Relaxed structures from a DFT study of Be on In's site at the In core of the 30° Shockley partial in InP (F-43m)

They can include metastable forms and reference structures, such as a clean host or a free molecule. Learned potentials proposed many of the starting structures, and made any amorphous part.

The defect in the dipole's cell (BeIn287P288, charge +1), relaxed in r2SCAN:
576
Lattice="22.3452 -20.4671 0.9988 21.172 20.4671 -0.9253 0 0 16.707" pbc="T T T"
P 13.005 9.787 -0.402
In 27.557 7.22 -0.258
P 27.517 9.774 -0.258
In 15.433 10.63 -0.276
In 29.921 10.62 -0.341
P 15.462 13.197 -0.256
P 17.895 6.389 -0.224
P 25.149 6.374 -0.192
In 20.315 7.227 -0.19
P 20.284 9.783 -0.209
In 22.699 10.627 -0.205
P 22.698 13.184 -0.168
In 17.889 14.04 -0.176
In 25.106 14.031 -0.202
P 22.825 2.969 -0.1
In 17.973 3.837 -0.15
In 25.232 3.819 -0.13
P 17.956 16.602 -0.083
P 25.128 16.587 -0.119
In 20.384 17.468 -0.062
In 15.861 0.44 0.04
In 22.955 0.417 0.041
P 13.523 -0.483 0.143
P 18.298 -3.837 0.211
In 20.705 -2.985 0.178
In 28.024 -2.953 0.244
In 13.549 -3.04 0.296
P 30.526 -7.232 0.397
P 32.964 -3.75 0.373
In 11.178 -6.575 0.483
In 32.944 -6.34 0.489
P 11.228 -4.058 0.495
P 8.742 -7.302 0.62
In 6.348 -3.015 0.736
In 35.404 -2.987 0.808
P 6.389 -0.45 0.872
In 4.056 0.464 0.991
P 42.94 -0.439 1.101
P 35.683 -0.422 1.18
In 40.549 0.435 1.166
P 4.402 2.999 1.243
In 6.857 3.827 1.306
P 33.43 3.276 1.425
In 35.892 3.932 1.433
P 6.92 6.385 1.423
In 33.531 0.797 1.496
P 35.969 6.465 1.529
P 9.974 -0.643 1.633
In 9.358 7.198 1.621
In 31.193 7.205 1.625
P 11.893 2.918 1.721
P 31.147 9.766 1.713
In 11.794 10.661 1.669
In 14.304 3.823 1.849
In 28.883 3.842 1.792
P 14.244 6.381 1.768
P 28.777 6.394 1.823
P 16.652 9.789 1.824
In 26.314 10.623 1.834
P 26.479 2.983 1.949
P 21.527 6.378 1.906
In 16.669 7.228 1.855
In 23.939 7.223 1.892
P 23.905 9.779 1.881
In 19.075 10.63 1.879
P 19.09 13.19 1.913
P 26.306 13.179 1.872
In 21.508 14.041 1.93
P 19.191 2.977 1.96
In 21.604 3.823 1.975
P 21.563 16.601 2.021
In 23.977 17.465 1.996
P 24.206 -0.433 2.127
P 31.417 -0.399 2.08
In 12.243 0.405 2.146
In 19.352 0.427 2.142
In 26.603 0.435 2.094
In 21.933 -16.614 2.243
P 16.952 -0.428 2.19
P 19.519 -17.475 2.283
P 22.005 -14.057 2.331
In 24.423 -13.207 2.34
In 22 -6.386 2.342
P 21.941 -3.83 2.269
In 17.104 -2.983 2.302
In 24.354 -2.985 2.279
In 17.202 -13.179 2.379
P 17.203 -10.63 2.42
P 24.449 -10.646 2.373
In 19.611 -9.786 2.372
In 26.87 -9.801 2.421
P 19.588 -7.232 2.359
P 26.868 -7.235 2.391
In 14.751 -6.411 2.445
P 14.711 -3.853 2.409
P 29.265 -3.812 2.367
In 31.691 -2.954 2.42
In 29.289 -6.384 2.465
In 9.963 -3.109 2.477
P 31.725 -10.691 2.567
In 12.371 -9.834 2.552
P 12.358 -7.282 2.605
P 34.159 -7.225 2.605
In 7.537 -6.448 2.713
In 36.592 -6.405 2.821
P 7.56 -3.894 2.774
In 7.822 0.423 2.802
P 36.639 -3.831 2.904
In 39.088 -3.002 3.003
P 2.965 -0.442 3.098
P 39.279 -0.439 3.22
In 0.579 0.437 3.155
In 36.918 0.49 3.294
P 8.133 2.924 3.379
P 37.049 3.032 3.52
In 34.777 7.267 3.643
In 10.592 3.719 3.749
In 32.354 3.93 3.677
P 10.584 6.305 3.732
P 32.363 6.461 3.769
In 13.001 7.207 3.839
P 13.005 9.784 3.777
In 29.939 10.625 3.804
In 27.561 7.235 3.905
P 27.529 9.788 3.912
In 15.429 10.638 3.902
P 15.45 13.207 3.923
P 15.53 2.969 3.975
P 30.006 3.014 3.956
In 17.958 3.818 4.033
In 25.244 3.829 4.026
P 17.889 6.376 3.955
P 25.157 6.381 3.977
In 20.31 7.222 3.989
P 20.287 9.781 3.968
In 22.703 10.63 3.973
P 22.715 13.191 4.008
In 17.879 14.042 4
In 25.126 14.047 3.974
In 30.154 0.486 4.138
P 22.838 2.975 4.065
P 17.934 16.605 4.093
P 25.189 16.61 4.056
In 20.361 17.464 4.115
P 20.594 -0.434 4.215
P 27.795 -0.444 4.214
In 15.664 0.423 4.241
In 22.987 0.425 4.198
P 23.122 -17.474 4.33
In 25.547 -16.615 4.339
In 18.307 -16.604 4.368
P 25.625 -14.058 4.433
In 20.797 -13.202 4.423
P 23.214 -7.238 4.439
P 18.324 -3.838 4.383
P 25.58 -3.838 4.387
In 20.726 -2.986 4.351
In 28 -2.994 4.431
P 13.224 -0.439 4.371
P 18.383 -14.049 4.461
In 28.05 -13.215 4.503
P 28.087 -10.651 4.521
P 20.813 -10.643 4.46
In 15.999 -9.799 4.52
In 23.229 -9.797 4.458
P 15.977 -7.248 4.517
In 18.379 -6.393 4.45
In 25.633 -6.398 4.468
In 13.477 -2.991 4.476
P 13.601 -10.66 4.613
In 30.514 -9.809 4.635
P 30.525 -7.231 4.576
P 32.97 -3.759 4.573
In 11.116 -6.369 4.665
In 32.946 -6.352 4.672
P 11.06 -3.776 4.686
P 8.74 -7.283 4.785
In 6.436 -3.007 4.905
In 35.416 -3 5.003
P 6.732 -0.446 4.997
In 4.287 0.423 5.133
P 42.848 -0.44 5.274
In 40.461 0.441 5.34
P 35.7 -0.438 5.378
P 4.438 2.978 5.41
In 6.88 3.81 5.464
P 6.93 6.374 5.586
In 35.964 3.925 5.67
P 35.971 6.461 5.734
P 33.535 3.165 5.835
In 9.362 7.198 5.79
In 11.793 10.662 5.847
In 33.535 0.683 5.867
P 11.844 2.883 5.929
In 31.148 7.278 5.869
P 31.136 9.821 5.896
In 14.278 3.792 6.039
P 14.232 6.358 5.95
P 28.758 6.401 6
In 16.659 7.217 6.03
P 16.648 9.781 5.997
In 26.316 10.616 6.01
P 19.202 2.977 6.131
P 26.419 2.97 6.136
In 21.616 3.821 6.146
In 28.799 3.854 6.05
P 21.532 6.375 6.08
In 23.944 7.218 6.068
P 23.907 9.774 6.056
In 19.072 10.626 6.053
P 19.091 13.188 6.083
P 26.302 13.17 6.053
In 21.509 14.042 6.1
P 21.567 16.603 6.183
In 23.981 17.475 6.152
P 16.975 -0.435 6.287
P 24.168 -0.444 6.308
P 31.362 -0.441 6.273
In 19.37 0.427 6.276
In 26.556 0.421 6.281
In 21.907 -16.614 6.418
P 19.484 -17.472 6.453
P 21.992 -14.058 6.507
In 24.41 -13.203 6.518
P 24.441 -10.646 6.549
P 19.583 -7.234 6.544
In 21.995 -6.393 6.524
P 14.713 -3.857 6.535
P 21.931 -3.837 6.454
In 17.105 -2.988 6.458
In 24.343 -2.995 6.46
In 17.208 -13.18 6.568
P 17.202 -10.63 6.607
In 19.612 -9.789 6.555
In 26.864 -9.806 6.601
P 26.86 -7.244 6.57
In 14.759 -6.412 6.603
In 29.283 -6.4 6.65
P 29.246 -3.832 6.552
In 31.674 -2.993 6.624
In 12.106 0.398 6.567
P 31.726 -10.692 6.741
In 12.377 -9.827 6.693
P 12.362 -7.279 6.694
P 34.158 -7.227 6.789
In 7.535 -6.469 6.895
In 9.93 -3.109 6.916
In 36.588 -6.395 7.009
P 7.532 -3.919 6.992
P 36.629 -3.824 7.11
In 39.08 -3 7.189
P 2.985 -0.428 7.182
In 7.682 0.439 7.229
In 0.587 0.436 7.263
P 39.261 -0.44 7.421
In 36.886 0.469 7.565
P 8.09 2.959 7.58
P 9.933 -0.635 7.742
P 37.076 3.016 7.752
In 34.764 7.297 7.843
In 10.561 3.739 7.945
P 10.575 6.319 7.911
In 32.329 3.951 7.997
P 32.35 6.484 7.955
In 12.997 7.211 8.016
P 13.005 9.786 7.954
In 29.917 10.627 8.003
P 15.565 2.976 8.149
P 29.986 3.004 8.144
P 17.899 6.389 8.129
In 27.552 7.222 8.104
P 20.287 9.781 8.144
P 27.517 9.774 8.095
In 15.431 10.635 8.076
In 22.703 10.624 8.149
P 15.459 13.203 8.097
In 17.98 3.836 8.205
In 25.222 3.818 8.233
P 25.148 6.371 8.161
In 20.319 7.225 8.165
P 22.701 13.182 8.184
In 17.888 14.043 8.173
In 25.109 14.029 8.15
P 25.129 16.586 8.232
In 30.115 0.466 8.331
P 22.819 2.966 8.253
P 17.954 16.604 8.262
In 20.382 17.47 8.286
P 27.753 -0.45 8.378
P 20.547 -0.431 8.4
In 15.865 0.441 8.394
In 22.953 0.414 8.387
P 23.117 -17.476 8.493
In 25.547 -16.62 8.496
In 20.706 -2.983 8.53
P 13.526 -0.481 8.498
In 18.319 -16.61 8.57
P 18.386 -14.054 8.646
P 25.624 -14.063 8.598
In 20.796 -13.204 8.606
P 20.815 -10.647 8.639
In 23.229 -9.802 8.638
P 23.212 -7.245 8.617
In 18.366 -6.387 8.63
In 25.628 -6.404 8.647
P 18.299 -3.83 8.563
P 25.57 -3.847 8.565
In 13.552 -3.037 8.649
In 27.984 -2.995 8.615
In 28.055 -13.231 8.67
P 28.086 -10.664 8.696
In 15.987 -9.788 8.702
P 15.958 -7.233 8.699
P 13.576 -10.619 8.795
In 30.513 -9.816 8.812
P 30.524 -7.24 8.757
In 11.18 -6.572 8.835
P 11.23 -4.056 8.848
P 32.973 -3.76 8.76
In 32.943 -6.346 8.854
P 8.743 -7.297 8.967
In 6.351 -3.021 9.088
In 35.41 -2.916 9.2
P 6.39 -0.454 9.222
In 4.056 0.462 9.338
P 42.926 -0.435 9.436
In 40.53 0.432 9.497
P 35.567 -0.371 9.596
P 4.401 2.997 9.593
In 6.856 3.826 9.658
P 6.919 6.384 9.777
In 35.906 3.904 9.876
P 35.968 6.448 9.908
P 9.975 -0.644 9.986
In 9.358 7.198 9.975
In 11.793 10.663 10.025
P 11.894 2.918 10.075
P 33.498 3.163 10.078
P 14.246 6.38 10.122
In 31.147 7.287 10.072
P 31.135 9.829 10.083
In 14.306 3.822 10.203
P 28.764 6.388 10.186
In 16.67 7.228 10.206
P 16.653 9.788 10.174
P 23.909 9.776 10.236
In 19.075 10.63 10.23
In 26.318 10.622 10.194
P 26.308 13.178 10.226
P 19.198 2.977 10.317
P 26.434 2.968 10.327
In 21.615 3.82 10.339
In 28.827 3.834 10.276
P 21.531 6.375 10.262
In 23.944 7.219 10.254
P 19.091 13.191 10.262
In 21.508 14.042 10.28
In 23.977 17.464 10.346
P 31.273 -0.449 10.4
P 21.563 16.601 10.368
P 16.958 -0.425 10.545
P 24.174 -0.445 10.483
In 12.244 0.405 10.5
In 19.36 0.428 10.498
In 26.566 0.417 10.468
P 19.497 -17.479 10.647
In 21.915 -16.62 10.598
P 21.928 -3.839 10.624
In 24.338 -2.996 10.637
P 21.997 -14.064 10.685
In 17.198 -13.184 10.747
In 24.415 -13.216 10.694
P 24.44 -10.656 10.728
In 19.61 -9.791 10.73
P 26.852 -7.255 10.746
P 19.583 -7.236 10.714
In 21.994 -6.393 10.698
P 29.228 -3.847 10.727
In 17.107 -2.979 10.658
P 17.202 -10.633 10.777
In 26.861 -9.815 10.776
In 14.755 -6.403 10.802
In 29.272 -6.407 10.825
P 14.713 -3.846 10.764
In 9.964 -3.11 10.831
In 31.64 -2.957 10.775
In 33.495 0.71 10.752
P 31.725 -10.692 10.922
In 12.377 -9.818 10.921
P 12.36 -7.268 10.962
P 34.161 -7.225 10.966
In 7.542 -6.455 11.071
P 7.562 -3.9 11.129
In 36.592 -6.394 11.176
In 7.819 0.422 11.155
P 36.649 -3.828 11.265
In 39.098 -3.003 11.358
P 2.964 -0.442 11.444
In 0.577 0.435 11.493
P 39.342 -0.452 11.571
In 36.958 0.402 11.668
P 8.132 2.923 11.731
P 37.047 2.974 11.942
In 34.769 7.272 12.02
In 10.591 3.719 12.101
P 10.583 6.304 12.086
P 13.005 9.782 12.131
P 32.346 6.515 12.158
In 13 7.207 12.192
In 29.939 10.628 12.202
P 15.532 2.969 12.329
P 30.042 2.973 12.342
In 32.391 3.989 12.269
P 17.89 6.376 12.308
P 25.162 6.377 12.341
In 20.311 7.222 12.343
In 27.567 7.232 12.286
P 20.287 9.781 12.321
P 27.529 9.787 12.274
In 15.43 10.634 12.253
In 22.703 10.631 12.326
P 15.454 13.2 12.271
In 25.125 14.048 12.328
P 22.845 2.974 12.437
In 17.959 3.817 12.387
In 25.255 3.823 12.427
P 22.714 13.192 12.36
In 17.882 14.038 12.353
P 17.944 16.597 12.446
P 25.187 16.611 12.409
In 30.127 0.405 12.526
In 20.367 17.461 12.467
P 27.744 -0.453 12.584
P 20.596 -0.434 12.576
In 15.666 0.423 12.595
In 22.991 0.423 12.57
P 23.122 -17.476 12.676
In 18.277 -16.622 12.75
In 25.546 -16.617 12.688
P 18.324 -3.838 12.74
P 25.563 -3.85 12.743
In 20.725 -2.986 12.71
P 13.226 -0.438 12.725
P 18.381 -14.063 12.821
P 25.625 -14.06 12.786
In 20.791 -13.209 12.78
P 20.809 -10.65 12.816
In 23.223 -9.803 12.813
P 23.206 -7.245 12.795
In 18.38 -6.392 12.806
In 25.624 -6.406 12.823
In 13.477 -2.99 12.832
In 27.977 -2.996 12.787
In 28.051 -13.215 12.856
P 28.088 -10.652 12.875
In 16.001 -9.797 12.878
P 15.978 -7.246 12.873
P 30.53 -7.229 12.93
P 32.982 -3.732 12.911
P 13.603 -10.653 12.973
In 30.516 -9.805 12.989
In 11.115 -6.366 13.026
In 32.947 -6.32 13.022
P 11.059 -3.774 13.042
P 8.74 -7.28 13.153
In 6.434 -3.009 13.258
P 6.728 -0.446 13.349
In 35.439 -2.948 13.358
In 4.282 0.422 13.485
P 42.884 -0.446 13.628
In 33.573 0.793 13.578
In 40.505 0.435 13.689
P 35.798 -0.437 13.798
P 4.438 2.978 13.761
In 6.88 3.81 13.816
P 6.93 6.374 13.94
In 35.841 3.897 14.052
P 35.969 6.442 14.091
In 9.362 7.199 14.143
In 11.793 10.667 14.197
P 11.842 2.883 14.282
P 14.231 6.357 14.303
In 31.178 7.231 14.317
P 16.648 9.78 14.349
P 31.141 9.788 14.28
In 14.276 3.792 14.391
P 21.531 6.376 14.436
P 28.769 6.386 14.362
In 16.658 7.216 14.382
In 23.943 7.22 14.425
P 23.904 9.776 14.411
In 19.071 10.626 14.406
In 26.313 10.618 14.369
P 19.091 13.187 14.439
P 26.299 13.172 14.408
P 19.199 2.976 14.488
P 26.485 2.981 14.519
P 33.438 3.202 14.456
In 21.612 3.822 14.506
In 28.905 3.83 14.465
In 21.509 14.042 14.454
P 21.568 16.602 14.54
In 23.981 17.475 14.507
P 16.975 -0.437 14.643
P 31.491 -0.367 14.606
In 19.37 0.426 14.634
P 24.184 -0.437 14.682
In 26.575 0.432 14.667
P 19.508 -17.477 14.808
In 21.92 -16.613 14.77
P 21.935 -3.834 14.812
In 17.104 -2.99 14.814
In 24.347 -2.989 14.819
P 22 -14.056 14.86
In 17.194 -13.189 14.921
In 24.414 -13.2 14.871
P 24.446 -10.642 14.903
In 19.608 -9.791 14.911
P 19.584 -7.235 14.899
P 26.866 -7.237 14.922
In 21.996 -6.391 14.881
P 14.712 -3.861 14.891
P 29.261 -3.816 14.892
In 31.672 -2.899 14.93
In 12.104 0.398 14.92
P 17.201 -10.637 14.962
In 26.867 -9.799 14.954
In 14.757 -6.416 14.96
In 29.287 -6.382 14.995
P 31.727 -10.69 15.095
In 12.371 -9.834 15.057
P 12.36 -7.285 15.051
P 34.16 -7.221 15.135
In 7.532 -6.464 15.258
P 7.529 -3.915 15.349
In 9.927 -3.108 15.271
In 36.595 -6.408 15.357
P 36.652 -3.843 15.445
In 39.096 -3.003 15.542
P 2.991 -0.429 15.541
In 0.594 0.436 15.627
In 7.678 0.44 15.582
P 39.349 -0.453 15.787
In 36.992 0.47 15.853
P 8.088 2.96 15.933
P 9.931 -0.634 16.095
P 37.108 3.014 16.078
In 34.68 7.226 16.173
In 10.56 3.739 16.298
Be 32.359 3.951 16.298
P 32.359 6.175 16.304
P 10.574 6.319 16.264
In 12.996 7.211 16.368
P 15.559 2.974 16.502
P 30.299 3.128 16.491
In 30.227 0.58 16.616
P 27.864 -0.396 16.743
P 23.128 -17.475 16.847
In 25.555 -16.618 16.85
P 20.549 -0.431 16.758
In 18.334 -16.604 16.912
P 25.604 -3.818 16.918
P 25.629 -14.06 16.952
P 18.398 -14.05 16.994
In 20.804 -13.197 16.957
In 28.058 -13.227 17.023
P 28.09 -10.659 17.049
P 20.824 -10.639 16.992
In 23.237 -9.789 16.991
P 23.227 -7.23 16.971
In 18.357 -6.396 16.983
In 25.645 -6.38 16.998
P 13.557 -10.673 17.146
In 15.964 -9.816 17.052
P 15.95 -7.254 17.052
In 30.515 -9.81 17.164
